Relaxed structures from a DFT study of Al(EtCp)Cl2 adsorbed on Al/Co-terminated CoAl(110)

They can include metastable forms and reference structures, such as a clean host or a free molecule. Learned potentials proposed many of the starting structures, and made any amorphous part.

A slab (Al57C7Cl2Co56H9), relaxed in rev-vdW-DF2 with the first 56 atoms held:
131
Lattice="13.9062 0 0 -4.6354 11.472 0 0 0 25" pbc="T T F"
Al 0 0 6
Al 6.953 0 6
Co 4.635 0.819 6
Co 11.589 0.819 6
Al 2.318 1.639 6
Al 9.271 1.639 6
Co 0 2.458 6
Co 6.953 2.458 6
Al 4.635 3.278 6
Al 11.589 3.278 6
Co 2.318 4.097 6
Co 9.271 4.097 6
Al 0 4.917 6
Al 6.953 4.917 6
Co -2.318 5.736 6
Co 4.635 5.736 6
Al 2.318 6.555 6
Al 9.271 6.555 6
Co 0 7.375 6
Co 6.953 7.375 6
Al -2.318 8.194 6
Al 4.635 8.194 6
Co 2.318 9.014 6
Co 9.271 9.014 6
Al 0 9.833 6
Al 6.953 9.833 6
Co -2.318 10.653 6
Co 4.635 10.653 6
Al 3.477 0 8.007
Al 10.43 0 8.007
Co 1.159 0.819 8.007
Co 8.112 0.819 8.007
Al 5.794 1.639 8.007
Al 12.747 1.639 8.007
Co 3.477 2.458 8.007
Co 10.43 2.458 8.007
Al 1.159 3.278 8.007
Al 8.112 3.278 8.007
Co -1.159 4.097 8.007
Co 5.794 4.097 8.007
Al 3.477 4.917 8.007
Al 10.43 4.917 8.007
Co 1.159 5.736 8.007
Co 8.112 5.736 8.007
Al -1.159 6.555 8.007
Al 5.794 6.555 8.007
Co 3.477 7.375 8.007
Co 10.43 7.375 8.007
Al 1.159 8.194 8.007
Al 8.112 8.194 8.007
Co -1.159 9.014 8.007
Co 5.794 9.014 8.007
Al -3.477 9.833 8.007
Al 3.477 9.833 8.007
Co 1.159 10.653 8.007
Co 8.112 10.653 8.007
Al 0.001 -0.001 10.019
Al 6.954 0.004 10
Co 4.629 0.823 9.988
Co 11.596 0.814 9.994
Al 2.314 1.635 10.007
Al 9.278 1.63 9.998
Co 0.004 2.458 9.995
Co 6.939 2.481 10.005
Al 4.636 3.277 10.036
Al 11.595 3.272 10.007
Co 2.315 4.095 9.987
Co 9.266 4.109 10.002
Al -0.003 4.912 10.012
Co -2.314 5.74 9.985
Co 4.64 5.738 10.035
Al 2.315 6.558 10.023
Al 9.272 6.552 10.034
Co -0.003 7.37 9.989
Co 6.959 7.362 10.014
Al -2.317 8.194 10.009
Al 4.619 8.194 10.032
Co 2.318 9.005 10.005
Co 9.273 9.008 9.994
Al -0.006 9.837 10.013
Al 6.961 9.842 9.992
Co -2.319 10.65 9.993
Co 4.642 10.65 9.977
Al 6.961 4.92 10.054
Co 1.167 0.822 11.937
Co 8.111 0.829 11.911
Co 3.447 2.425 11.94
Co 10.444 2.437 11.918
Co -1.158 4.085 11.94
Co 1.146 5.725 11.925
Co 10.45 7.389 11.936
Co -1.177 9.011 11.939
Co 5.787 9.043 11.925
Co 8.097 10.645 11.935
Co 1.17 10.664 11.927
Al 8.149 3.242 12.047
Al 3.468 4.882 12.048
Co 3.42 7.374 12.041
Al 5.79 1.631 12.08
Al 12.751 1.627 12.137
Al 1.147 3.272 12.138
Co 5.812 4.132 12.075
Al 10.466 4.901 12.064
Co 8.138 5.721 12.089
Al -1.157 6.548 12.13
Al 5.804 6.582 12.09
Al 1.111 8.23 12.085
Al 8.084 8.204 12.086
Al -3.485 9.845 12.122
Al 3.49 9.88 12.082
Al -1.155 11.453 12.135
Al 5.781 11.466 12.162
C 6.7 3.954 13.94
C 7.976 4.738 13.938
C 5.609 4.901 14.003
C 7.668 6.148 14.086
Al 5.257 8.224 14.053
C 6.171 6.282 14.309
H 8.867 4.316 14.417
Cl 3.156 7.342 14.384
H 6.654 2.99 14.454
H 4.675 4.62 14.498
H 9.631 6.906 14.554
H 8.345 8.103 14.747
C 8.592 7.036 14.908
H 5.959 6.495 15.38
Cl 5.684 9.311 15.854
C 8.516 6.742 16.413
H 8.753 5.688 16.622
H 7.521 6.964 16.823
H 9.241 7.367 16.954

A slab (Al57C7Cl2Co56H9), relaxed in rev-vdW-DF2 with the first 56 atoms held:
131
Lattice="13.9062 0 0 -4.6354 11.472 0 0 0 25" pbc="T T F"
Al 0 0 6
Al 6.953 0 6
Co 4.635 0.819 6
Co 11.589 0.819 6
Al 2.318 1.639 6
Al 9.271 1.639 6
Co 0 2.458 6
Co 6.953 2.458 6
Al 4.635 3.278 6
Al 11.589 3.278 6
Co 2.318 4.097 6
Co 9.271 4.097 6
Al 0 4.917 6
Al 6.953 4.917 6
Co -2.318 5.736 6
Co 4.635 5.736 6
Al 2.318 6.555 6
Al 9.271 6.555 6
Co 0 7.375 6
Co 6.953 7.375 6
Al -2.318 8.194 6
Al 4.635 8.194 6
Co 2.318 9.014 6
Co 9.271 9.014 6
Al 0 9.833 6
Al 6.953 9.833 6
Co -2.318 10.653 6
Co 4.635 10.653 6
Al 3.477 0 8.007
Al 10.43 0 8.007
Co 1.159 0.819 8.007
Co 8.112 0.819 8.007
Al 5.794 1.639 8.007
Al 12.747 1.639 8.007
Co 3.477 2.458 8.007
Co 10.43 2.458 8.007
Al 1.159 3.278 8.007
Al 8.112 3.278 8.007
Co -1.159 4.097 8.007
Co 5.794 4.097 8.007
Al 3.477 4.917 8.007
Al 10.43 4.917 8.007
Co 1.159 5.736 8.007
Co 8.112 5.736 8.007
Al -1.159 6.555 8.007
Al 5.794 6.555 8.007
Co 3.477 7.375 8.007
Co 10.43 7.375 8.007
Al 1.159 8.194 8.007
Al 8.112 8.194 8.007
Co -1.159 9.014 8.007
Co 5.794 9.014 8.007
Al -3.477 9.833 8.007
Al 3.477 9.833 8.007
Co 1.159 10.653 8.007
Co 8.112 10.653 8.007
Al 0.016 0 10.031
Al 6.953 -0.001 10.007
Co 4.638 0.824 9.988
Co 11.58 0.832 10.02
Al 2.321 1.638 10.02
Al 9.27 1.64 10.035
Co -0.005 2.457 10.036
Co 6.949 2.454 9.982
Al 4.638 3.283 10.011
Co 2.319 4.101 9.986
Co 9.275 4.084 10.004
Al -0.003 4.917 10.039
Al 6.946 4.922 10.005
Co -2.303 5.715 10.003
Co 4.631 5.738 9.994
Al 2.321 6.56 10.007
Al 9.265 6.564 9.999
Co 0.007 7.372 9.987
Co 6.947 7.38 9.995
Al -2.317 8.191 9.998
Al 4.635 8.196 10.02
Co 2.32 9.016 9.994
Co 9.264 9.016 9.975
Al 0.007 9.83 10.013
Al 6.944 9.825 9.991
Co -2.317 10.662 10.003
Co 4.635 10.658 9.996
Al 11.58 3.273 10.059
Co 8.09 0.802 11.936
Co 3.487 2.471 11.923
Co 5.792 4.109 11.936
Co 1.188 5.771 11.941
Co 8.099 5.754 11.92
Co 3.467 7.373 11.937
Co 10.435 7.368 11.91
Co -1.172 9.004 11.925
Co 5.813 9.023 11.937
Co 8.117 10.622 11.922
Co 1.179 10.657 11.938
Co 1.222 0.822 12.036
Al 1.163 3.317 12.048
Al 10.406 4.957 12.046
Al 5.789 1.647 12.123
Al 12.741 1.613 12.085
Co 10.389 2.485 12.1
Al 8.073 3.288 12.05
Co -1.191 4.068 12.083
Al 3.489 4.923 12.138
Al -1.15 6.568 12.082
Al 5.791 6.567 12.136
Al 1.154 8.216 12.135
Al -3.491 9.788 12.078
Al 3.487 9.822 12.13
Al -1.109 11.436 12.083
Al 5.814 11.467 12.104
Al 8.128 8.199 12.16
C 11.806 4.21 13.948
C 10.93 2.011 14.041
C -0.973 3.301 13.995
C 10.533 3.403 14.031
Al 8.677 11.441 14.041
C 12.415 1.9 14.289
Cl 1.509 0.841 14.378
H 8.878 4.777 14.42
H 10.283 1.28 14.536
H -0.051 3.606 14.498
H -2.062 5.177 14.461
H 7.964 2.321 14.594
C 9.411 3.943 14.917
H 12.603 1.685 15.364
C 8.409 2.908 15.418
H 9.909 4.407 15.791
Cl 8.199 10.375 15.841
H 7.582 3.403 15.947
H 8.879 2.194 16.11
